Relaxed structures: P6/mmm YSi2(10-10) on I-42d AgInS2(110)

8 cells of YSi2(10-10) on 3 of AgInS2(110), with [0001] along [1-10]; the film is strained by +4.5% and +3.5% in the plane and −3.9% along its normal. The learned potential PET-MAD placed the film on the substrate, for up to three pairs of terminations. DFT then relaxed up to 6 Å on each side of the interface, with the rest of the substrate held and the rest of the film rigid, and the same atoms of each slab alone.

The interface (33 Ag, 33 In, 66 S, 64 Si and 32 Y atoms), relaxed in r2SCAN+rVV10:
228
Lattice="4.9448 6.6801 0 -16.0092 6.6801 0 0 0 50.4" pbc="T T F"
S -13.679 7.445 7.585
S -6.695 7.445 7.585
S 0.29 7.445 7.585
S -9.068 4.124 8.099
S -2.084 4.124 8.099
S -11.108 10.804 8.099
Ag -4.291 2.942 8.635
In -8.59 6.461 8.596
In -1.606 6.461 8.596
Ag -13.315 9.622 8.635
Ag -6.331 9.622 8.635
In -10.63 13.141 8.596
Ag -12.809 6.828 9.861
Ag -5.825 6.828 9.861
Ag 1.16 6.828 9.861
S -1.221 0.765 10.112
In -1.015 3.222 10.117
S -10.245 7.445 10.112
S -3.261 7.445 10.112
In -10.039 9.902 10.117
In -3.055 9.902 10.117
S -5.732 4.226 10.227
S 1.252 4.226 10.227
S -7.772 10.906 10.227
S -9.147 4.103 12.148
S -2.163 4.103 12.148
S -11.187 10.783 12.148
In -4.512 3.355 12.196
In 2.472 3.355 12.196
Ag -9 6.637 12.214
Ag -2.015 6.637 12.214
S -13.606 7.553 12.209
S -6.621 7.553 12.209
S 0.363 7.553 12.209
In -6.552 10.035 12.196
Ag -11.04 13.317 12.214
S -5.615 4.209 14.229
S 1.37 4.209 14.229
S -7.655 10.889 14.229
S -1.153 0.801 14.314
Ag -8.005 3.34 14.272
Ag -1.02 3.34 14.272
In -12.517 6.68 14.272
In -5.532 6.68 14.272
In 1.452 6.68 14.272
S -10.178 7.481 14.314
S -3.193 7.481 14.314
Ag -10.044 10.02 14.272
In 0 0 16.349
Ag -4.512 3.34 16.349
Ag 2.472 3.34 16.349
In -9.024 6.68 16.349
In -2.04 6.68 16.349
S -13.67 7.481 16.307
S -6.686 7.481 16.307
S 0.299 7.481 16.307
Ag -6.552 10.02 16.349
S -9.107 4.209 16.392
S -2.123 4.209 16.392
S -11.147 10.889 16.392
S -1.103 0.869 18.385
In -8.005 3.34 18.427
In -1.02 3.34 18.427
Ag -12.517 6.68 18.427
Ag -5.532 6.68 18.427
Ag 1.452 6.68 18.427
S -10.127 7.549 18.385
S -3.143 7.549 18.385
In -10.044 10.02 18.427
S -5.666 4.141 18.47
S 1.319 4.141 18.47
S -7.706 10.821 18.47
Ag 0 0 20.505
In -4.512 3.34 20.505
In 2.472 3.34 20.505
S -9.158 4.141 20.462
S -2.173 4.141 20.462
Ag -9.024 6.68 20.505
Ag -2.04 6.68 20.505
S -13.62 7.549 20.547
S -6.635 7.549 20.547
S 0.35 7.549 20.547
In -6.552 10.02 20.505
S -11.198 10.821 20.462
S -5.615 4.209 22.54
S 1.37 4.209 22.54
S -7.655 10.889 22.54
S -1.153 0.801 22.625
Ag -8.005 3.34 22.583
Ag -1.02 3.34 22.583
In -12.517 6.68 22.583
In -5.532 6.68 22.583
In 1.452 6.68 22.583
S -10.178 7.481 22.625
S -3.193 7.481 22.625
Ag -10.044 10.02 22.583
Ag -6.353 9.821 24.383
In -8.958 6.551 24.556
S -13.71 7.519 24.558
S -11.39 10.8 24.578
In -11.029 13.237 24.567
S -2.233 4.211 24.675
In -2.056 6.686 24.693
S -6.636 7.373 24.689
S 0.29 7.472 24.657
Ag -4.646 3.322 24.767
S -9.058 4.106 24.793
Ag 2.15 3.36 24.856
In -10.086 9.922 26.447
S -7.758 10.709 26.381
S -10.214 7.438 26.461
S -0.993 0.734 26.596
In -1.154 3.25 26.691
S -5.806 4.412 26.727
Ag -12.625 6.555 26.667
S 1.02 4.427 26.803
S -3.094 7.599 26.791
In -8.044 3.425 26.965
Ag 1.337 7.118 27.005
Ag -5.614 6.991 27.05
S -2.867 2.65 28.365
S -13.688 7.689 28.613
Ag -9.457 7.479 28.823
S -11.037 9.956 28.761
In -7.451 10.83 28.797
Ag -0.183 0.179 28.921
In 2.005 3.619 28.924
In -4.895 3.941 28.966
Ag -2.321 7.085 29.144
S -8.605 3.91 29.395
S -5.859 7.22 29.604
S 0.956 6.753 29.722
Si -10.284 5.365 29.87
Si -9.911 11.467 29.881
Si -7.586 8.439 30.162
Si 2.85 5.885 30.333
Si -12.497 7.281 30.413
Si -0.104 2.852 30.516
Si -1.247 8.887 30.492
Si -3.317 5.301 30.552
Y -2.934 2.296 31.252
Y -4.078 8.485 31.448
Y -6.587 5.162 31.522
Y -0.672 5.864 31.648
Y -10.021 7.623 31.738
Y -7.5 11.064 31.723
Y -15.705 6.811 31.806
Y -13.214 9.951 31.851
Si -10.321 10.501 32.182
Si -9.516 4.724 32.268
Si -7.16 8.17 32.517
Si 2.442 6.151 32.731
Si -12.854 7.137 32.739
Si -1.148 8.926 32.74
Si -0.155 3.008 32.782
Si -3.782 5.601 32.763
Si -2 4.186 33.747
Si -5.474 6.928 33.722
Si 0.64 7.541 33.707
Si -7.882 3.494 33.752
Si -11.056 5.853 33.787
Si -14.484 8.402 33.847
Si -8.782 9.347 33.763
Si -11.826 11.604 33.773
Y -8.184 6.303 34.939
Y -2.365 7.176 34.939
Y -5.724 9.672 34.932
Y -1.358 1.211 34.964
Y -4.833 3.802 34.95
Y 1.106 4.611 34.99
Y -11.538 8.739 35
Y -9.062 12.11 34.967
Si -7.673 3.337 36.082
Si -1.816 4.172 36.082
Si -11.057 5.843 36.082
Si -5.2 6.678 36.082
Si 0.656 7.513 36.082
Si -14.441 8.348 36.082
Si -8.585 9.182 36.082
Si -11.969 11.688 36.082
Si -0.128 2.917 37.143
Si -9.369 4.587 37.143
Si -3.512 5.422 37.143
Si 2.345 6.257 37.143
Si -12.753 7.092 37.143
Si -6.896 7.927 37.143
Si -1.04 8.762 37.143
Si -10.281 10.432 37.143
Y -3.058 2.503 38.27
Y -6.443 5.008 38.27
Y -0.586 5.843 38.27
Y -15.683 6.678 38.27
Y -9.827 7.513 38.27
Y -3.97 8.348 38.27
Y -13.211 10.018 38.27
Y -7.354 10.853 38.27
Si -0.126 2.914 39.45
Si -9.367 4.584 39.45
Si -3.51 5.419 39.45
Si 2.346 6.254 39.45
Si -12.751 7.089 39.45
Si -6.895 7.924 39.45
Si -1.038 8.759 39.45
Si -10.279 10.429 39.45
Si -7.666 3.34 40.563
Si -1.809 4.175 40.563
Si -11.05 5.845 40.563
Si -5.193 6.68 40.563
Si 0.663 7.515 40.563
Si -14.434 8.35 40.563
Si -8.577 9.185 40.563
Si -11.962 11.69 40.563
Y -1.369 1.253 41.78
Y -4.753 3.758 41.78
Y 1.103 4.593 41.78
Y -8.138 6.263 41.78
Y -2.281 7.098 41.78
Y -11.522 8.768 41.78
Y -5.665 9.604 41.78
Y -9.05 12.109 41.78
Si -7.692 3.344 42.832
Si -1.836 4.179 42.832
Si -11.076 5.849 42.832
Si -5.22 6.684 42.832
Si 0.637 7.519 42.832
Si -14.461 8.354 42.832
Si -8.604 9.189 42.832
Si -11.988 11.694 42.832

The strained slab of P6/mmm YSi2(10-10) alone (64 Si and 32 Y atoms), relaxed in r2SCAN+rVV10:
96
Lattice="4.9448 6.6801 0 -16.0092 6.6801 0 0 0 25.6" pbc="T T F"
Si -0.124 2.961 6.605
Si -9.365 4.631 6.605
Si -3.508 5.466 6.605
Si 2.348 6.301 6.605
Si -12.749 7.136 6.605
Si -6.893 7.97 6.605
Si -1.036 8.806 6.605
Si -10.277 10.476 6.605
Y -3.05 2.542 7.686
Y -6.434 5.047 7.686
Y -0.578 5.883 7.686
Y -15.675 6.718 7.686
Y -9.819 7.553 7.686
Y -3.962 8.388 7.686
Y -13.202 10.058 7.686
Y -7.346 10.893 7.686
Si -0.118 2.96 8.857
Si -9.359 4.63 8.857
Si -3.502 5.465 8.857
Si 2.354 6.3 8.857
Si -12.743 7.135 8.857
Si -6.887 7.97 8.857
Si -1.03 8.805 8.857
Si -10.271 10.476 8.857
Si -7.67 3.374 9.967
Si -1.813 4.209 9.966
Si -11.054 5.879 9.967
Si -5.198 6.714 9.967
Si 0.659 7.549 9.967
Si -14.438 8.384 9.967
Si -8.582 9.219 9.966
Si -11.966 11.724 9.967
Y -1.357 1.288 11.168
Y -4.74 3.793 11.168
Y 1.116 4.628 11.168
Y -8.125 6.298 11.168
Y -2.268 7.134 11.168
Y -11.51 8.804 11.168
Y -5.653 9.639 11.168
Y -9.037 12.144 11.168
Si -7.664 3.376 12.276
Si -1.808 4.211 12.276
Si -11.048 5.881 12.276
Si -5.192 6.716 12.276
Si 0.665 7.551 12.276
Si -14.433 8.386 12.276
Si -8.576 9.221 12.276
Si -11.96 11.726 12.276
Si -0.119 2.956 13.337
Si -9.36 4.626 13.337
Si -3.504 5.461 13.337
Si 2.353 6.296 13.337
Si -12.744 7.131 13.337
Si -6.888 7.966 13.337
Si -1.031 8.801 13.337
Si -10.272 10.471 13.337
Y -3.05 2.542 14.464
Y -6.434 5.047 14.464
Y -0.577 5.882 14.464
Y -15.675 6.717 14.464
Y -9.818 7.552 14.464
Y -3.962 8.387 14.464
Y -13.202 10.057 14.464
Y -7.346 10.892 14.464
Si -0.118 2.953 15.644
Si -9.358 4.623 15.644
Si -3.502 5.458 15.644
Si 2.355 6.293 15.644
Si -12.743 7.128 15.644
Si -6.886 7.963 15.644
Si -1.03 8.798 15.644
Si -10.27 10.468 15.644
Si -7.657 3.379 16.757
Si -1.8 4.214 16.757
Si -11.041 5.884 16.757
Si -5.185 6.719 16.757
Si 0.672 7.554 16.757
Si -14.425 8.389 16.757
Si -8.569 9.224 16.757
Si -11.953 11.729 16.757
Y -1.361 1.292 17.974
Y -4.745 3.797 17.974
Y 1.112 4.632 17.974
Y -8.129 6.302 17.974
Y -2.273 7.137 17.974
Y -11.513 8.807 17.974
Y -5.657 9.642 17.974
Y -9.041 12.148 17.974
Si -7.684 3.383 19.026
Si -1.827 4.218 19.026
Si -11.068 5.888 19.026
Si -5.211 6.723 19.026
Si 0.645 7.558 19.026
Si -14.452 8.393 19.026
Si -8.595 9.228 19.026
Si -11.98 11.733 19.026
